Relaxed structures from a DFT study of a single Mo adatom on Mo(110) with Ag in a quarter of its top layer

They can include metastable forms and reference structures, such as a clean host or a free molecule. Learned potentials proposed many of the starting structures, and made any amorphous part.

A clean slab (Ag4Mo60), relaxed in r2SCAN+rVV10 with the first 32 atoms held:
64
Lattice="10.8887 0 0 -3.6296 10.266 0 0 0 22.2" pbc="T T F"
Mo 0 0 2
Mo 2.722 0 2
Mo 5.444 0 2
Mo 8.166 0 2
Mo -0.907 2.567 2
Mo 1.815 2.567 2
Mo 4.537 2.567 2
Mo 7.259 2.567 2
Mo -1.815 5.133 2
Mo 0.907 5.133 2
Mo 3.63 5.133 2
Mo 6.352 5.133 2
Mo -2.722 7.699 2
Mo 0 7.699 2
Mo 2.722 7.699 2
Mo 5.444 7.699 2
Mo 0.907 1.283 4.223
Mo 3.63 1.283 4.223
Mo 6.352 1.283 4.223
Mo 9.074 1.283 4.223
Mo 0 3.85 4.223
Mo 2.722 3.85 4.223
Mo 5.444 3.85 4.223
Mo 8.166 3.85 4.223
Mo -0.907 6.416 4.223
Mo 1.815 6.416 4.223
Mo 4.537 6.416 4.223
Mo 7.259 6.416 4.223
Mo -1.815 8.983 4.223
Mo 0.907 8.983 4.223
Mo 3.63 8.983 4.223
Mo 6.352 8.983 4.223
Mo 1.823 2.579 6.448
Mo 7.268 2.579 6.448
Mo 3.621 5.121 6.448
Mo 9.065 5.121 6.448
Mo 0.009 7.712 6.448
Mo 5.453 7.712 6.448
Mo 1.806 10.254 6.448
Mo 7.251 10.254 6.448
Mo 2.681 0.029 6.462
Mo 8.126 0.029 6.462
Mo -0.866 2.538 6.462
Mo 4.578 2.538 6.462
Mo 0.866 5.162 6.462
Mo 6.311 5.162 6.462
Mo -2.681 7.67 6.462
Mo 2.763 7.67 6.462
Mo 3.63 1.283 8.508
Mo 9.074 1.283 8.508
Mo 0 3.85 8.508
Mo 5.444 3.85 8.508
Mo 1.815 6.416 8.508
Mo 7.259 6.416 8.508
Mo -1.815 8.983 8.508
Mo 3.63 8.983 8.508
Mo 2.722 3.85 8.552
Mo 8.166 3.85 8.552
Mo 0.907 8.983 8.552
Mo 6.352 8.983 8.552
Ag 0.907 1.283 9.008
Ag 6.352 1.283 9.008
Ag -0.907 6.416 9.008
Ag 4.537 6.416 9.008

A clean slab (Ag4Mo60), relaxed in PBEsol with the first 32 atoms held:
64
Lattice="10.8412 0 0 -3.6138 10.2212 0 0 0 22.1032" pbc="T T F"
Mo 0 0 1.991
Mo 2.71 0 1.991
Mo 5.421 0 1.991
Mo 8.131 0 1.991
Mo -0.903 2.555 1.991
Mo 1.807 2.555 1.991
Mo 4.517 2.555 1.991
Mo 7.228 2.555 1.991
Mo -1.807 5.111 1.991
Mo 0.903 5.111 1.991
Mo 3.614 5.111 1.991
Mo 6.324 5.111 1.991
Mo -2.71 7.666 1.991
Mo 0 7.666 1.991
Mo 2.71 7.666 1.991
Mo 5.421 7.666 1.991
Mo 0.903 1.278 4.204
Mo 3.614 1.278 4.204
Mo 6.324 1.278 4.204
Mo 9.034 1.278 4.204
Mo 0 3.833 4.204
Mo 2.71 3.833 4.204
Mo 5.421 3.833 4.204
Mo 8.131 3.833 4.204
Mo -0.903 6.388 4.204
Mo 1.807 6.388 4.204
Mo 4.517 6.388 4.204
Mo 7.228 6.388 4.204
Mo -1.807 8.944 4.204
Mo 0.903 8.944 4.204
Mo 3.614 8.944 4.204
Mo 6.324 8.944 4.204
Mo 2.675 0.025 6.426
Mo 8.095 0.025 6.426
Mo -0.868 2.53 6.426
Mo 4.553 2.53 6.426
Mo 1.813 2.564 6.42
Mo 7.234 2.564 6.42
Mo 0.868 5.136 6.426
Mo 3.608 5.102 6.42
Mo 6.288 5.136 6.426
Mo 9.028 5.102 6.42
Mo -2.675 7.641 6.426
Mo 2.746 7.641 6.426
Mo 0.006 7.674 6.42
Mo 5.427 7.674 6.42
Mo 1.801 10.213 6.42
Mo 7.221 10.213 6.42
Mo 3.614 1.278 8.465
Mo 9.034 1.278 8.465
Mo 0 3.833 8.465
Mo 2.71 3.833 8.513
Mo 5.421 3.833 8.465
Mo 8.131 3.833 8.513
Mo 1.807 6.388 8.465
Mo 7.228 6.388 8.465
Mo -1.807 8.944 8.465
Mo 0.903 8.944 8.513
Mo 3.614 8.944 8.465
Mo 6.324 8.944 8.513
Ag 0.903 1.278 8.969
Ag 6.324 1.278 8.969
Ag -0.903 6.388 8.969
Ag 4.517 6.388 8.969

A clean slab (Ag4Mo60), relaxed in RPBE with the first 32 atoms held:
64
Lattice="10.9981 0 0 -3.666 10.3691 0 0 0 22.4231" pbc="T T F"
Mo 0 0 2.02
Mo 2.749 0 2.02
Mo 5.499 0 2.02
Mo 8.249 0 2.02
Mo -0.916 2.592 2.02
Mo 1.833 2.592 2.02
Mo 4.583 2.592 2.02
Mo 7.332 2.592 2.02
Mo -1.833 5.185 2.02
Mo 0.916 5.185 2.02
Mo 3.666 5.185 2.02
Mo 6.416 5.185 2.02
Mo -2.749 7.777 2.02
Mo 0 7.777 2.02
Mo 2.75 7.777 2.02
Mo 5.499 7.777 2.02
Mo 0.916 1.296 4.265
Mo 3.666 1.296 4.265
Mo 6.416 1.296 4.265
Mo 9.165 1.296 4.265
Mo 0 3.888 4.265
Mo 2.749 3.888 4.265
Mo 5.499 3.888 4.265
Mo 8.249 3.888 4.265
Mo -0.916 6.481 4.265
Mo 1.833 6.481 4.265
Mo 4.582 6.481 4.265
Mo 7.332 6.481 4.265
Mo -1.833 9.073 4.265
Mo 0.916 9.073 4.265
Mo 3.666 9.073 4.265
Mo 6.416 9.073 4.265
Mo 2.711 0.028 6.522
Mo 8.21 0.028 6.522
Mo -0.878 2.565 6.522
Mo 1.84 2.602 6.515
Mo 4.622 2.565 6.522
Mo 7.339 2.602 6.515
Mo 0.878 5.212 6.522
Mo 3.659 5.175 6.515
Mo 6.377 5.212 6.522
Mo 9.158 5.175 6.515
Mo -2.711 7.749 6.522
Mo 2.788 7.749 6.522
Mo 0.007 7.786 6.515
Mo 5.506 7.786 6.515
Mo 1.826 10.36 6.515
Mo 7.325 10.36 6.515
Mo 3.666 1.296 8.579
Mo 9.165 1.296 8.579
Mo 0 3.888 8.579
Mo 2.749 3.888 8.633
Mo 5.499 3.888 8.579
Mo 8.249 3.888 8.633
Mo 1.833 6.481 8.579
Mo 7.332 6.481 8.579
Mo -1.833 9.073 8.579
Mo 0.916 9.073 8.633
Mo 3.666 9.073 8.579
Mo 6.416 9.073 8.633
Ag 0.916 1.296 9.218
Ag 6.416 1.296 9.218
Ag -0.916 6.481 9.218
Ag 4.582 6.481 9.218
